Relaxed structures: I4/mmm ZrAl3(001) on Fm-3m AgBr(100)

1 cell of ZrAl3(001) on 1 of AgBr(100), with [100] along [011]; the film is strained by +1.6% and +1.6% in the plane and −0.9% along its normal. The learned potential PET-MAD placed the film on the substrate, for up to three pairs of terminations. DFT then relaxed up to 6 Å on each side of the interface, with the rest of the substrate held and the rest of the film rigid, and the same atoms of each slab alone.

The interface (8 Ag, 12 Al, 8 Br and 4 Zr atoms), relaxed in r2SCAN+rVV10:
32
Lattice="4.0586 0 0 0 4.0586 0 0 0 51.84" pbc="T T F"
Br 4.055 0.018 6.793
Ag 2.028 2.046 7.092
Ag 0.006 0.01 9.651
Br 2.035 2.041 9.866
Br 0 0 12.684
Ag 2.029 2.029 12.684
Ag 0 0 15.553
Br 2.029 2.029 15.553
Br 0 0 18.423
Ag 2.029 2.029 18.423
Ag 0 0 21.293
Br 2.029 2.029 21.293
Ag 2.02 2.009 24.113
Br 4.056 4.039 24.156
Br 2.155 1.99 26.934
Ag 1.44 4.018 28.471
Al 1.403 1.987 30.203
Al 3.478 4.016 30.248
Al 1.405 4.016 32.345
Zr 3.435 1.987 32.363
Al 1.404 1.986 34.434
Al 3.437 4.016 34.433
Zr 3.434 1.986 36.442
Al 1.405 4.016 36.57
Al 1.404 1.984 38.683
Al 3.436 4.018 38.684
Al 3.436 1.985 40.75
Zr 1.408 4.014 40.925
Al 1.405 1.986 42.928
Al 3.434 4.017 42.927
Zr 1.403 4.013 44.866
Al 3.431 1.988 45.055

The slab of Fm-3m AgBr(100) alone (8 Ag and 8 Br atoms), relaxed in r2SCAN+rVV10:
16
Lattice="4.0586 0 0 0 4.0586 0 0 0 33.6" pbc="T T F"
Br 4.055 0.018 6.597
Ag 2.028 2.046 6.896
Ag 0.006 0.01 9.455
Br 2.035 2.041 9.67
Br 0 0 12.488
Ag 2.029 2.029 12.488
Ag 0 0 15.357
Br 2.029 2.029 15.357
Br 0 0 18.227
Ag 2.029 2.029 18.227
Ag 0 0 21.097
Br 2.029 2.029 21.097
Br 4.034 4.052 23.918
Ag 1.985 2.027 24.127
Ag 0.647 3.961 26.607
Br 2.558 1.951 26.972

The strained slab of I4/mmm ZrAl3(001) alone (12 Al and 4 Zr atoms), relaxed in r2SCAN+rVV10:
16
Lattice="4.0586 0 0 0 4.0586 0 0 0 28" pbc="T T F"
Al 1.409 1.986 6.611
Al 3.438 4.015 6.612
Zr 3.438 1.986 8.732
Al 1.409 4.016 8.686
Al 1.41 1.987 10.79
Al 3.437 4.016 10.79
Zr 3.441 1.986 12.784
Al 1.412 4.015 12.912
Al 1.411 1.983 15.025
Al 3.442 4.018 15.026
Al 3.443 1.985 17.092
Zr 1.415 4.013 17.268
Al 1.411 1.986 19.27
Al 3.441 4.016 19.27
Zr 1.41 4.013 21.208
Al 3.438 1.987 21.397

The interface (8 Ag, 12 Al, 8 Br and 4 Zr atoms), relaxed in r2SCAN+rVV10:
32
Lattice="4.0586 0 0 0 4.0586 0 0 0 51.2" pbc="T T F"
Br 4.055 0.018 6.837
Ag 2.028 2.046 7.135
Ag 0.006 0.01 9.695
Br 2.035 2.041 9.91
Br 0 0 12.727
Ag 2.029 2.029 12.727
Ag 0 0 15.597
Br 2.029 2.029 15.597
Br 0 0 18.467
Ag 2.029 2.029 18.467
Ag 0 0 21.337
Br 2.029 2.029 21.337
Ag 2.108 1.246 23.99
Br 0.065 3.385 24.241
Br 2.102 1.322 26.832
Ag 0.079 3.345 27.551
Zr 2.1 1.232 29.663
Al 0.071 3.263 29.998
Al 0.071 1.23 31.784
Al 2.1 3.26 31.784
Zr 2.101 1.229 33.803
Al 0.071 3.258 33.95
Al 0.07 1.226 36.047
Al 2.102 3.26 36.048
Al 2.1 1.228 38.159
Zr 0.071 3.257 38.289
Al 0.064 1.228 40.284
Al 2.097 3.257 40.283
Zr 0.068 3.257 42.299
Al 2.095 1.228 42.406
Al 0.071 1.228 44.467
Al 2.096 3.257 44.469

The strained slab of I4/mmm ZrAl3(001) alone (12 Al and 4 Zr atoms), relaxed in r2SCAN+rVV10:
16
Lattice="4.0586 0 0 0 4.0586 0 0 0 28" pbc="T T F"
Al 0.074 3.237 6.617
Zr 2.104 1.208 6.745
Al 0.074 1.208 8.693
Al 2.104 3.237 8.693
Zr 2.104 1.208 10.719
Al 0.075 3.237 10.826
Al 0.073 1.206 12.973
Al 2.105 3.24 12.974
Al 2.103 1.208 15.086
Zr 0.074 3.237 15.216
Al 0.067 1.208 17.21
Al 2.1 3.236 17.21
Zr 0.072 3.237 19.226
Al 2.098 1.208 19.333
Al 0.074 1.207 21.394
Al 2.099 3.237 21.395
